Relaxed crystal structures

ZnIn2TeS3 (P2/m), relaxed in HSE06+D3:
{"group": "P2/m", "cell": {"a": 6.784, "b": 3.983, "c": 13.241, "beta": 106.84}, "sites": [["Zn", "2m", 0.1791, 0, 0.7124], ["In", "1a", 0, 0, 0], ["In", "1e", 0.5, 0.5, 0], ["In", "2n", 0.3515, 0.5, 0.3038], ["Te", "2m", 0.2085, 0, 0.402], ["S", "2m", 0.2727, 0, 0.8978], ["S", "2n", 0.2239, 0.5, 0.1058], ["S", "2n", 0.2791, 0.5, 0.6522]]}

ZnIn2Te4 (I-4), relaxed in HSE06+D3:
{"group": "I-4", "cell": {"a": 6.059, "c": 12.15}, "sites": [["Zn", "2a", 0, 0, 0], ["In", "2b", 0, 0, 0.5], ["In", "2c", 0, 0.5, 0.25], ["Te", "8g", 0.2699, 0.2104, 0.1344]]}

Tl2Sn2TeS2 (R-3m), relaxed in HSE06+D3:
{"group": "R-3m", "cell": {"a": 4.211, "c": 37.777}, "sites": [["Te", "3a", 0, 0, 0], ["Sn", "6c", 0, 0, 0.7171], ["S", "6c", 0, 0, 0.4243], ["Tl", "6c", 0, 0, 0.1336]]}

Tl3SbTeS2 (Cm), relaxed in HSE06+D3:
{"group": "Cm", "cell": {"a": 7.259, "b": 9.608, "c": 5.925, "beta": 100.86}, "sites": [["Sb", "2a", 0, 0, 0], ["Te", "2a", 1.0843, 0, 0.4888], ["S", "4b", 0.789, 0.1953, 0.9589], ["Tl", "2a", 0.4532, 0, 0.9435], ["Tl", "4b", 0.1376, 0.3235, 0.4492]]}

Tl3SbTeS2 (P212121), relaxed in HSE06+D3:
{"group": "P2_12_12_1", "cell": {"a": 9.225, "b": 9.313, "c": 9.327}, "sites": [["Sb", "4a", 0.3099, 0.3079, 0.2942], ["Te", "4a", 1.0366, 0.237, 0.4025], ["S", "4a", 0.3797, 0.0645, 0.2311], ["S", "4a", 0.2447, 0.4119, 0.0642], ["Tl", "4a", 0.063, 0.0618, 0.0295], ["Tl", "4a", 0.5787, 0.6003, 0.5829], ["Tl", "4a", 0.8149, 0.8083, 0.7836]]}

Tl3AsTeS2 (P212121), relaxed in HSE06+D3:
{"group": "P2_12_12_1", "cell": {"a": 9.083, "b": 9.268, "c": 9.215}, "sites": [["As", "4a", 0.305, 0.2966, 0.2959], ["Te", "4a", 0.045, 0.2375, 0.4086], ["S", "4a", 0.3737, 0.0727, 0.2333], ["S", "4a", 0.2491, 0.4046, 0.0854], ["Tl", "4a", 0.062, 0.0616, 0.0283], ["Tl", "4a", 0.5793, 0.6022, 0.5871], ["Tl", "4a", 0.8151, 0.8136, 0.7759]]}

Tl3SbTeSe2 (P212121), relaxed in HSE06+D3:
{"group": "P2_12_12_1", "cell": {"a": 9.379, "b": 9.439, "c": 9.418}, "sites": [["Sb", "4a", 0.3054, 0.3049, 0.2988], ["Te", "4a", 0.035, 0.2336, 0.4012], ["Se", "4a", 0.3814, 0.0518, 0.2305], ["Se", "4a", 0.2375, 0.4091, 0.0552], ["Tl", "4a", 0.059, 0.0636, 0.0429], ["Tl", "4a", 0.5911, 0.6009, 0.5912], ["Tl", "4a", 0.8178, 0.8108, 0.7908]]}

Tl12Sb4Te3S9 (R3), relaxed in HSE06+D3:
{"group": "R3", "cell": {"a": 12.998, "c": 16.343}, "sites": [["Sb", "3a", 0, 0, 0.302], ["Sb", "9b", 0.9558, 0.4304, 0.2157], ["Te", "9b", 0.0887, 0.4839, 0.3609], ["S", "9b", 0.8354, 0.8318, 0.2342], ["S", "9b", 0.8405, 0.5237, 0.2525], ["S", "9b", 0.1063, 0.5804, 0.1279], ["Tl", "3a", 0, 0, 0.033], ["Tl", "3a", 0, 0, 0.5599], ["Tl", "3a", 0, 0, 0.7996], ["Tl", "9b", 0.1194, 0.7622, 0.3048], ["Tl", "9b", 0.7781, 0.0412, 0.1382], ["Tl", "9b", 0.6268, 0.7604, 0.0593]]}

Tl3BiTeS2 (P212121), relaxed in r2SCAN+rVV10:
{"group": "P2_12_12_1", "cell": {"a": 9.406, "b": 9.479, "c": 9.51}, "sites": [["Bi", "4a", 0.3183, 0.3115, 0.2978], ["Te", "4a", 0.0372, 0.2337, 0.4014], ["S", "4a", 0.3933, 0.0602, 0.2306], ["S", "4a", 0.2485, 0.4155, 0.0571], ["Tl", "4a", 0.063, 0.0549, 0.0274], ["Tl", "4a", 0.5733, 0.6031, 0.5783], ["Tl", "4a", 0.806, 0.8048, 0.785]]}

Tl8Si3Te3S7 (P1), relaxed in r2SCAN+rVV10:
{"group": "P1", "cell": {"a": 8.005, "b": 6.887, "c": 12.078, "alpha": 76.36, "beta": 91.99, "gamma": 75.72}, "sites": [["Tl", "1a", 0.667, 0.778, 0.056], ["Tl", "1a", 0.552, 0.3363, 0.2756], ["Tl", "1a", 0.965, 0.0589, 0.3372], ["Tl", "1a", 0.2149, 0.5556, 0.4816], ["Tl", "1a", 0.1584, -0.0213, 0.6459], ["Tl", "1a", 0.763, 0.7755, 0.5388], ["Tl", "1a", 0.0887, 0.637, 0.9684], ["Tl", "1a", 0.7295, 0.4256, 0.8615], ["Si", "1a", 0.271, 0.1234, 0.1584], ["Si", "1a", 0.2449, 0.1112, 0.9185], ["Si", "1a", 0.6593, 0.2782, 0.5897], ["Te", "1a", 0.4626, 0.8149, 0.2951], ["Te", "1a", 1.1081, 0.3971, 0.7507], ["Te", "1a", 0.7843, -0.008, 0.7696], ["S", "1a", 0.0693, 0.0696, 1.0528], ["S", "1a", 0.4222, 0.2195, 1.0172], ["S", "1a", 0.1675, 0.3623, 0.2349], ["S", "1a", 0.3653, 0.8272, 0.8876], ["S", "1a", 0.4727, 0.1772, 0.5035], ["S", "1a", 0.8505, 0.3396, 0.4776], ["S", "1a", 0.534, 0.5523, 0.6374]]}

Tl8Si3Te3Se7 (P-1), relaxed in r2SCAN+rVV10:
{"group": "P-1", "cell": {"a": 8.251, "b": 6.882, "c": 24.699, "alpha": 74.9, "beta": 82.67, "gamma": 75.89}, "sites": [["Tl", "2i", 0.2593, 0.5325, -0.0241], ["Tl", "2i", 0.4715, 0.1643, 0.1024], ["Tl", "2i", 1.0298, 0.8727, 0.1791], ["Tl", "2i", 1.0309, 0.3749, 0.2242], ["Tl", "2i", 0.9142, 0.8489, 0.3111], ["Tl", "2i", 0.6138, 0.6504, 0.2362], ["Tl", "2i", 0.7402, 0.5302, 0.4665], ["Tl", "2i", 0.4667, 0.3222, 0.398], ["Si", "2i", 0.1217, 0.0066, 0.0424], ["Si", "2i", 0.9986, 0.9721, 0.4399], ["Si", "2i", 0.4745, 0.1509, 0.2632], ["Te", "2i", 0.3598, 0.7314, 0.0818], ["Te", "2i", 0.8964, 0.2655, 0.3599], ["Te", "2i", 0.5303, 0.8789, 0.354], ["Se", "2i", 0.129, 0.11, 0.9449], ["Se", "2i", 0.2108, 0.0132, 0.487], ["Se", "2i", 1.0805, 0.2789, 0.0807], ["Se", "2i", 0.0702, 0.6609, 0.4208], ["Se", "2i", 0.3122, 0.0235, 0.2178], ["Se", "2i", 0.6989, 0.2031, 0.2018], ["Se", "2i", 0.3303, 0.4533, 0.2825]]}

Tl8Si3Te4Se6 (C2), relaxed in r2SCAN+rVV10:
{"group": "C2", "cell": {"a": 12.486, "b": 6.923, "c": 15.468, "beta": 97.89}, "sites": [["Tl", "4c", 0.7966, 0.575, 0.0899], ["Tl", "4c", 0.0983, 0.5581, 0.2544], ["Tl", "4c", 0.8946, 0.166, 0.3231], ["Tl", "4c", 0.1747, 0.8733, 0.4337], ["Si", "4c", 0.9631, 0.0665, 0.0891], ["Si", "2b", 0, 0.5026, 0.5], ["Te", "4c", 0.0986, 0.0758, 0.2214], ["Te", "4c", 0.8971, 0.6959, 0.3771], ["Se", "2a", 0, 0.3201, 0], ["Se", "2a", 0, 0.8128, 0], ["Se", "4c", 0.7906, 0.0666, 0.1124], ["Se", "4c", 0.1181, 0.3209, 0.4366]]}

Tl8Si3Te3Se7 (P1), relaxed in r2SCAN+rVV10:
{"group": "P1", "cell": {"a": 8.263, "b": 6.981, "c": 12.231, "alpha": 74.32, "beta": 91.08, "gamma": 76.1}, "sites": [["Tl", "1a", 0.667, 0.778, 0.056], ["Tl", "1a", 0.5409, 0.3498, 0.2755], ["Tl", "1a", 0.9394, 0.0641, 0.3353], ["Tl", "1a", 0.2206, 0.5804, 0.4826], ["Tl", "1a", 0.1434, 0.9881, 0.6436], ["Tl", "1a", 0.7663, 0.7804, 0.5519], ["Tl", "1a", 0.0877, 0.6235, 0.9692], ["Tl", "1a", 0.7493, 0.4155, 0.8733], ["Si", "1a", 0.2776, 0.1086, 0.1685], ["Si", "1a", 0.2425, 0.1081, 0.916], ["Si", "1a", 0.6559, 0.2772, 0.6008], ["Te", "1a", 0.4775, 0.812, 0.3027], ["Te", "1a", 0.1007, 0.3936, 0.7488], ["Te", "1a", 0.7886, 0.9892, 0.778], ["Se", "1a", 0.0684, 0.0421, 0.0644], ["Se", "1a", 0.4255, 0.2274, 0.0132], ["Se", "1a", 0.1598, 0.3627, 0.2438], ["Se", "1a", 0.3714, 0.8123, 0.8835], ["Se", "1a", 0.4612, 0.1743, 0.5118], ["Se", "1a", 0.8454, 0.3585, 0.4734], ["Se", "1a", 0.5254, 0.5597, 0.6536]]}

Tl8Si3Te3Se7 (P1), relaxed in HSE06+D3:
{"group": "P1", "cell": {"a": 6.81, "b": 6.845, "c": 15.038, "alpha": 94.45, "beta": 97.1, "gamma": 115.48}, "sites": [["Tl", "1a", 0.975, 0, 0.006], ["Tl", "1a", -0.0108, 0.5674, 0.4915], ["Tl", "1a", 0.1541, 0.2179, 0.6498], ["Tl", "1a", 0.2285, 0.5768, 0.0828], ["Tl", "1a", 0.5228, 0.0313, 0.436], ["Tl", "1a", 0.5513, 0.4804, 0.3301], ["Tl", "1a", 0.7646, 0.3887, 0.8608], ["Tl", "1a", 0.8025, 0.1585, 0.1903], ["Si", "1a", 0.0556, 0.8273, 0.2566], ["Si", "1a", 0.3929, 0.7162, 0.8402], ["Si", "1a", 0.5166, 0.8832, 0.6638], ["Te", "1a", 0.4227, 0.9677, 0.9725], ["Te", "1a", 0.7232, 0.6081, 0.135], ["Te", "1a", 0.9932, 0.0128, 0.3929], ["Se", "1a", 0.2788, 0.3745, 0.867], ["Se", "1a", 0.6355, 0.233, 0.6458], ["Se", "1a", 0.1647, 0.5833, 0.3098], ["Se", "1a", 0.1816, 0.7527, 0.7151], ["Se", "1a", 0.3056, 0.0706, 0.1876], ["Se", "1a", 0.4898, 0.661, 0.5425], ["Se", "1a", 0.7264, 0.8443, 0.7884]]}
